Relaxed structures: Cm ScAl3N4(010) [wurtzite (11-20)] on Cmcm InVO4(010)

2 cells of ScAl3N4(010) on 3 of InVO4(010), with [001] along [100]; the film is strained by +2.8% and −1.8% in the plane and −0.2% along its normal. The learned potential PET-MAD placed the film on the substrate, for up to three pairs of terminations. DFT then relaxed up to 6 Å on each side of the interface, with the rest of the substrate held and the rest of the film rigid, and the same atoms of each slab alone.

The interface (72 Al, 30 In, 96 N, 120 O, 24 Sc and 30 V atoms), relaxed in r2SCAN+rVV10:
372
Lattice="5.7511 0 0 0 19.8624 0 0 0 53.76" pbc="T T F"
O 2.882 3.614 7.04
O 2.884 6.29 7.014
O 2.882 10.235 7.04
O 2.884 12.911 7.014
O 2.882 16.856 7.04
O 2.884 19.532 7.014
V 2.873 4.961 7.922
V 2.873 11.582 7.922
V 2.873 18.203 7.922
O 1.307 4.968 8.941
O 1.307 11.589 8.941
O 1.307 18.209 8.941
O 4.421 4.967 8.964
O 4.421 11.588 8.964
O 4.421 18.209 8.964
O 1.34 1.654 9.305
O 4.396 1.655 9.302
In 5.743 3.351 9.254
In 5.741 6.582 9.252
O 1.34 8.275 9.305
O 4.396 8.276 9.302
In 5.743 9.972 9.254
In 5.741 13.203 9.252
O 1.34 14.896 9.305
O 4.396 14.897 9.302
In 5.743 16.593 9.254
In 5.741 19.824 9.252
V 2.869 1.656 10.26
V 2.869 8.277 10.26
V 2.869 14.897 10.26
O 2.873 0.321 11.242
O 2.871 2.993 11.241
O 2.873 6.941 11.242
O 2.871 9.613 11.241
O 2.873 13.562 11.242
O 2.871 16.234 11.241
O 0.002 3.579 11.358
O 0.001 6.355 11.357
O 0.002 10.2 11.358
O 0.001 12.976 11.357
O 0.002 16.82 11.358
O 0.001 19.596 11.357
V 0.001 4.967 12.263
V 0.001 11.588 12.263
V 0.001 18.209 12.263
O 1.476 4.966 13.215
O 4.275 4.966 13.215
O 1.476 11.586 13.215
O 4.275 11.586 13.215
O 1.476 18.207 13.215
O 4.275 18.207 13.215
In 2.876 0 13.398
In 2.876 3.31 13.398
In 2.876 6.621 13.398
In 2.876 9.931 13.398
In 2.876 13.242 13.398
In 2.876 16.552 13.398
O 1.476 1.655 13.582
O 4.275 1.655 13.582
O 1.476 8.276 13.582
O 4.275 8.276 13.582
O 1.476 14.897 13.582
O 4.275 14.897 13.582
V 0 1.655 14.561
V 0 8.276 14.561
V 0 14.897 14.561
O 0 0.284 15.508
O 0 3.027 15.508
O 2.876 3.594 15.512
O 2.876 6.337 15.512
O 0 6.905 15.508
O 0 9.647 15.508
O 2.876 10.215 15.512
O 2.876 12.958 15.512
O 0 13.525 15.508
O 0 16.268 15.508
O 2.876 16.836 15.512
O 2.876 19.579 15.512
V 2.876 4.966 16.459
V 2.876 11.586 16.459
V 2.876 18.207 16.459
O 1.4 4.966 17.438
O 4.351 4.966 17.438
O 1.4 11.586 17.438
O 4.351 11.586 17.438
O 1.4 18.207 17.438
O 4.351 18.207 17.438
In 0 0 17.622
In 0 3.31 17.622
In 0 6.621 17.622
In 0 9.931 17.622
In 0 13.242 17.622
In 0 16.552 17.622
O 1.4 1.655 17.805
O 4.351 1.655 17.805
O 1.4 8.276 17.805
O 4.351 8.276 17.805
O 1.4 14.897 17.805
O 4.351 14.897 17.805
V 2.876 1.655 18.784
V 2.876 8.276 18.784
V 2.876 14.897 18.784
O 2.876 0.284 19.731
O 2.876 3.027 19.731
O 0 3.594 19.735
O 0 6.337 19.735
O 2.876 6.905 19.731
O 2.876 9.647 19.731
O 0 10.215 19.735
O 0 12.958 19.735
O 2.876 13.525 19.731
O 2.876 16.268 19.731
O 0 16.836 19.735
O 0 19.579 19.735
V 0 4.966 20.682
V 0 11.586 20.682
V 0 18.207 20.682
O 1.476 4.966 21.662
O 4.275 4.966 21.662
O 1.476 11.586 21.662
O 4.275 11.586 21.662
O 1.476 18.207 21.662
O 4.275 18.207 21.662
In 2.876 0 21.845
In 2.876 3.31 21.845
In 2.876 6.621 21.845
In 2.876 9.931 21.845
In 2.876 13.242 21.845
In 2.876 16.552 21.845
O 1.476 1.655 22.028
O 4.275 1.655 22.028
O 1.476 8.276 22.028
O 4.275 8.276 22.028
O 1.476 14.897 22.028
O 4.275 14.897 22.028
V 0.005 8.27 22.946
V 5.741 1.605 23.05
V 5.742 14.943 23.048
O 0.025 6.851 23.811
O 0.017 0.161 23.905
O 2.807 3.449 23.925
O 0.027 9.659 23.851
O 2.835 13.081 23.923
O 0.02 16.383 23.912
O 2.897 6.188 23.971
O 2.909 10.35 23.973
O 2.993 16.844 23.973
O 2.997 19.54 23.979
O 5.638 2.839 24.126
O 5.65 13.698 24.108
V 2.741 4.778 24.887
V 2.759 11.759 24.891
V 3.034 18.188 24.924
O 1.207 4.748 25.72
In 5.447 6.268 25.746
O 1.213 11.789 25.694
In 5.454 10.263 25.793
O 1.562 18.189 25.881
O 1.481 1.674 26.007
O 4.147 4.674 25.962
O 4.165 11.857 25.984
O 1.547 14.822 25.989
In 0.182 16.52 26.017
In 0.141 19.827 26.009
O 4.422 18.182 26.133
O 4.234 1.38 26.403
O 5.13 8.258 26.396
O 4.253 15.135 26.387
In 5.703 3.143 26.504
In 5.741 13.395 26.496
V 2.711 1.442 27.3
V 2.767 14.991 27.33
O 2.309 8.108 27.356
O 0.359 6.363 27.713
O 0.55 10.123 27.668
V 0.686 8.226 27.756
O 1.123 0.268 27.924
O 2.606 3.025 27.86
O 2.682 13.405 27.856
O 1.06 16.149 27.929
N 5.492 3.519 28.649
N 5.473 13.501 28.656
Sc 3.424 17.928 28.708
Sc 3.646 7.813 28.852
N 3.589 15.798 28.926
N 3.704 0.903 29.019
Al 5.556 15.411 29.022
Al 5.521 5.391 29.09
Al 3.811 12.679 29.104
Al 5.617 0.14 29.229
Al 3.836 2.881 29.187
N 3.875 10.86 29.249
N 3.803 5.907 29.317
Al 5.583 10.289 29.295
N 5.714 8.352 29.363
N 5.229 18.221 29.427
Sc 0.89 2.951 30.39
Sc 0.88 12.932 30.387
N 2.448 18.348 30.427
N 2.651 8.411 30.535
Al 2.656 0.349 30.58
N 0.917 5.743 30.647
Al 2.78 10.297 30.629
N 2.91 13.348 30.631
Al 2.759 15.239 30.607
N 0.826 15.689 30.638
Al 0.75 17.642 30.647
N 0.817 0.897 30.667
N 2.908 3.354 30.694
Al 2.835 5.273 30.708
N 0.934 10.845 30.681
Al 0.974 7.683 30.786
Sc 3.747 17.857 32.009
N 5.549 3.391 32.075
Sc 3.804 7.862 32.144
N 5.547 13.345 32.088
Al 5.704 0.27 32.248
N 3.763 0.769 32.169
Al 3.802 2.729 32.227
Al 5.625 5.268 32.218
N 3.811 10.738 32.247
Al 3.796 12.702 32.193
Al 5.598 15.221 32.208
N 3.74 15.763 32.163
N 3.776 5.782 32.288
N 0.08 8.325 32.28
Al 5.74 10.247 32.256
N 0.032 18.238 32.289
Sc 0.899 2.887 33.74
Sc 0.906 12.843 33.737
N 2.7 18.286 33.732
Al 2.776 0.299 33.798
N 0.905 0.814 33.807
N 2.941 3.308 33.8
Al 2.857 5.217 33.822
N 0.939 5.742 33.789
Al 0.956 7.716 33.824
N 2.696 8.373 33.768
Al 2.793 10.258 33.81
N 0.925 10.759 33.823
N 2.95 13.279 33.785
Al 2.853 15.184 33.775
N 0.923 15.678 33.78
Al 0.941 17.645 33.801
Al 5.737 0.254 35.38
N 3.825 0.804 35.381
Al 3.818 2.772 35.381
N 5.561 3.418 35.382
Al 5.68 5.287 35.38
N 3.79 5.742 35.38
Sc 3.789 7.823 35.381
N 0.073 8.275 35.381
Al 5.737 10.185 35.38
N 3.825 10.735 35.381
Al 3.818 12.703 35.381
N 5.561 13.349 35.382
Al 5.68 15.218 35.38
N 3.79 15.673 35.38
Sc 3.789 17.755 35.381
N 0.073 18.206 35.381
Al 2.805 0.322 36.978
N 0.914 0.776 36.978
Sc 0.913 2.858 36.979
N 2.949 3.31 36.978
Al 2.861 5.219 36.978
N 0.949 5.769 36.978
Al 0.943 7.737 36.978
N 2.686 8.383 36.979
Al 2.805 10.253 36.978
N 0.914 10.707 36.978
Sc 0.913 12.789 36.979
N 2.949 13.241 36.978
Al 2.861 15.151 36.978
N 0.949 15.7 36.978
Al 0.943 17.669 36.978
N 2.686 18.315 36.979
Al 5.737 0.254 38.575
N 3.825 0.804 38.576
Al 3.818 2.772 38.576
N 5.561 3.418 38.577
Al 5.68 5.287 38.575
N 3.79 5.742 38.576
Sc 3.789 7.823 38.576
N 0.073 8.275 38.576
Al 5.737 10.185 38.575
N 3.825 10.735 38.576
Al 3.818 12.703 38.576
N 5.561 13.349 38.577
Al 5.68 15.218 38.575
N 3.79 15.673 38.576
Sc 3.789 17.755 38.576
N 0.073 18.206 38.576
Al 2.805 0.322 40.173
N 0.914 0.776 40.173
Sc 0.913 2.858 40.174
N 2.949 3.31 40.173
Al 2.861 5.219 40.173
N 0.949 5.769 40.173
Al 0.943 7.737 40.173
N 2.686 8.383 40.174
Al 2.805 10.253 40.173
N 0.914 10.707 40.173
Sc 0.913 12.789 40.174
N 2.949 13.241 40.173
Al 2.861 15.151 40.173
N 0.949 15.7 40.173
Al 0.943 17.669 40.173
N 2.686 18.315 40.174
Al 5.737 0.254 41.77
N 3.825 0.804 41.771
Al 3.818 2.772 41.771
N 5.561 3.418 41.772
Al 5.68 5.287 41.77
N 3.79 5.742 41.771
Sc 3.789 7.823 41.771
N 0.073 8.275 41.771
Al 5.737 10.185 41.77
N 3.825 10.735 41.771
Al 3.818 12.703 41.771
N 5.561 13.349 41.772
Al 5.68 15.218 41.77
N 3.79 15.673 41.771
Sc 3.789 17.755 41.771
N 0.073 18.206 41.771
Al 2.776 0.323 43.324
N 0.896 0.795 43.334
N 2.931 3.319 43.348
Al 2.85 5.227 43.309
Al 0.946 7.74 43.348
Al 2.776 10.254 43.324
N 0.896 10.726 43.334
N 2.931 13.251 43.348
Al 2.85 15.159 43.309
Al 0.946 17.671 43.348
Sc 0.89 2.872 43.42
N 0.934 5.767 43.351
N 2.702 8.373 43.417
Sc 0.89 12.803 43.42
N 0.934 15.698 43.351
N 2.702 18.305 43.417
N 3.779 0.804 44.946
N 3.787 5.795 44.905
N 3.779 10.736 44.946
N 3.787 15.726 44.905
Al 5.698 0.325 44.955
Al 3.763 2.764 44.984
Al 5.638 5.285 44.952
N 0.074 8.339 44.952
Al 5.698 10.256 44.955
Al 3.763 12.696 44.984
Al 5.638 15.217 44.952
N 0.074 18.271 44.952
N 5.52 3.418 45.068
Sc 3.799 7.884 45.094
N 5.52 13.35 45.068
Sc 3.799 17.815 45.094
Al 2.631 5.125 46.171
Al 2.631 15.056 46.171
Al 2.526 0.276 46.279
Al 1.124 7.641 46.299
Al 2.526 10.207 46.279
Al 1.124 17.572 46.299
N 0.881 0.976 46.404
N 2.778 3.359 46.449
N 0.97 5.832 46.4
N 0.881 10.907 46.404
N 2.778 13.29 46.449
N 0.97 15.763 46.4
N 2.67 8.457 46.678
N 2.67 18.389 46.678
Sc 0.833 2.918 46.751
Sc 0.833 12.849 46.751

The strained slab of Cm ScAl3N4(010) [wurtzite (11-20)] alone (72 Al, 96 N and 24 Sc atoms), relaxed in r2SCAN+rVV10:
192
Lattice="5.7511 0 0 0 19.8624 0 0 0 32" pbc="T T F"
Sc 3.681 7.869 7.017
Sc 3.681 17.8 7.017
N 5.536 3.502 7.085
N 5.536 13.434 7.085
N 3.835 0.885 7.388
N 3.755 5.943 7.395
N 5.615 8.324 7.368
N 3.835 10.817 7.388
N 3.755 15.874 7.395
N 5.615 18.255 7.368
Al 3.986 2.689 7.47
Al 5.403 5.25 7.505
Al 3.986 12.62 7.471
Al 5.403 15.182 7.505
Al 5.484 0.161 7.631
Al 5.484 10.092 7.631
Sc 0.922 2.922 8.67
N 2.628 8.393 8.695
Sc 0.922 12.853 8.67
N 2.628 18.324 8.695
Al 2.752 0.323 8.825
N 2.94 3.378 8.834
Al 2.817 5.287 8.838
N 0.901 5.773 8.841
Al 0.885 7.728 8.804
Al 2.752 10.254 8.825
N 2.94 13.309 8.834
Al 2.817 15.219 8.838
N 0.901 15.704 8.841
Al 0.885 17.659 8.804
N 0.905 0.842 8.885
N 0.905 10.773 8.885
N 5.565 3.405 10.346
Sc 3.781 7.849 10.313
N 5.565 13.336 10.346
Sc 3.781 17.781 10.313
N 3.809 0.792 10.437
Al 3.813 2.762 10.431
Al 5.641 5.285 10.449
N 3.77 5.771 10.449
N 0.073 8.293 10.447
N 3.809 10.723 10.437
Al 3.813 12.693 10.431
Al 5.641 15.216 10.449
N 3.77 15.702 10.449
N 0.073 18.224 10.447
Al 5.736 0.263 10.489
Al 5.736 10.195 10.489
Al 2.802 0.306 12.022
N 0.927 0.799 12.038
Sc 0.912 2.88 11.976
N 2.948 3.318 12.014
Al 2.864 5.224 12.019
N 0.945 5.748 12.011
Al 0.953 7.715 12.01
N 2.706 8.359 11.975
Al 2.802 10.237 12.022
N 0.927 10.731 12.038
Sc 0.912 12.811 11.976
N 2.948 13.25 12.014
Al 2.864 15.155 12.019
N 0.945 15.679 12.011
Al 0.953 17.646 12.01
N 2.706 18.29 11.975
Al 5.742 0.247 13.601
N 3.83 0.797 13.602
Al 3.823 2.765 13.602
N 5.566 3.411 13.603
Al 5.686 5.28 13.602
N 3.795 5.735 13.602
Sc 3.794 7.816 13.602
N 0.079 8.268 13.602
Al 5.742 10.178 13.601
N 3.83 10.728 13.602
Al 3.823 12.696 13.602
N 5.566 13.342 13.603
Al 5.686 15.211 13.602
N 3.795 15.666 13.602
Sc 3.794 17.748 13.602
N 0.079 18.2 13.602
Al 2.81 0.315 15.199
N 0.919 0.769 15.2
Sc 0.918 2.851 15.2
N 2.954 3.303 15.2
Al 2.867 5.212 15.199
N 0.955 5.762 15.2
Al 0.948 7.73 15.2
N 2.691 8.377 15.201
Al 2.81 10.246 15.199
N 0.919 10.7 15.2
Sc 0.918 12.782 15.2
N 2.954 13.234 15.2
Al 2.867 15.144 15.199
N 0.955 15.694 15.2
Al 0.948 17.662 15.2
N 2.691 18.308 15.201
Al 5.742 0.247 16.797
N 3.83 0.797 16.797
Al 3.823 2.765 16.797
N 5.566 3.411 16.798
Al 5.686 5.28 16.797
N 3.795 5.735 16.797
Sc 3.794 7.816 16.798
N 0.079 8.268 16.797
Al 5.742 10.178 16.797
N 3.83 10.728 16.797
Al 3.823 12.696 16.797
N 5.566 13.342 16.798
Al 5.686 15.211 16.797
N 3.795 15.666 16.797
Sc 3.794 17.748 16.798
N 0.079 18.2 16.797
Al 2.81 0.315 18.394
N 0.919 0.769 18.395
Sc 0.918 2.851 18.395
N 2.954 3.303 18.395
Al 2.867 5.212 18.394
N 0.955 5.762 18.395
Al 0.948 7.73 18.395
N 2.691 8.377 18.396
Al 2.81 10.246 18.394
N 0.919 10.7 18.395
Sc 0.918 12.782 18.395
N 2.954 13.234 18.395
Al 2.867 15.144 18.394
N 0.955 15.694 18.395
Al 0.948 17.662 18.395
N 2.691 18.308 18.396
Al 5.742 0.247 19.992
N 3.83 0.797 19.992
Al 3.823 2.765 19.992
N 5.566 3.411 19.993
Al 5.686 5.28 19.992
N 3.795 5.735 19.992
Sc 3.794 7.816 19.993
N 0.079 8.268 19.992
Al 5.742 10.178 19.992
N 3.83 10.728 19.992
Al 3.823 12.696 19.992
N 5.566 13.342 19.993
Al 5.686 15.211 19.992
N 3.795 15.666 19.992
Sc 3.794 17.748 19.993
N 0.079 18.2 19.992
Al 2.782 0.316 21.546
Al 2.855 5.221 21.531
Al 2.782 10.247 21.546
Al 2.855 15.152 21.531
N 0.901 0.788 21.555
Sc 0.895 2.865 21.642
N 2.937 3.312 21.57
N 0.939 5.76 21.572
Al 0.952 7.733 21.57
N 2.707 8.366 21.639
N 0.901 10.719 21.555
Sc 0.895 12.796 21.642
N 2.937 13.243 21.57
N 0.939 15.691 21.572
Al 0.952 17.664 21.57
N 2.707 18.298 21.639
N 3.793 5.788 23.126
N 3.793 15.719 23.126
Al 5.703 0.318 23.177
N 3.785 0.797 23.167
Al 3.769 2.757 23.205
Al 5.644 5.279 23.173
N 0.079 8.332 23.173
Al 5.703 10.249 23.177
N 3.785 10.729 23.167
Al 3.769 12.689 23.205
Al 5.644 15.21 23.173
N 0.079 18.264 23.173
N 5.526 3.412 23.289
Sc 3.805 7.877 23.316
N 5.526 13.343 23.289
Sc 3.805 17.808 23.316
Al 2.636 5.118 24.392
Al 2.636 15.049 24.392
Al 2.532 0.269 24.5
Al 1.13 7.634 24.52
Al 2.532 10.2 24.5
Al 1.13 17.565 24.52
N 0.887 0.969 24.625
N 0.975 5.825 24.622
N 0.887 10.9 24.625
N 0.975 15.757 24.622
N 2.784 3.352 24.671
N 2.784 13.283 24.671
N 2.676 8.45 24.9
N 2.676 18.381 24.9
Sc 0.838 2.911 24.972
Sc 0.838 12.842 24.972
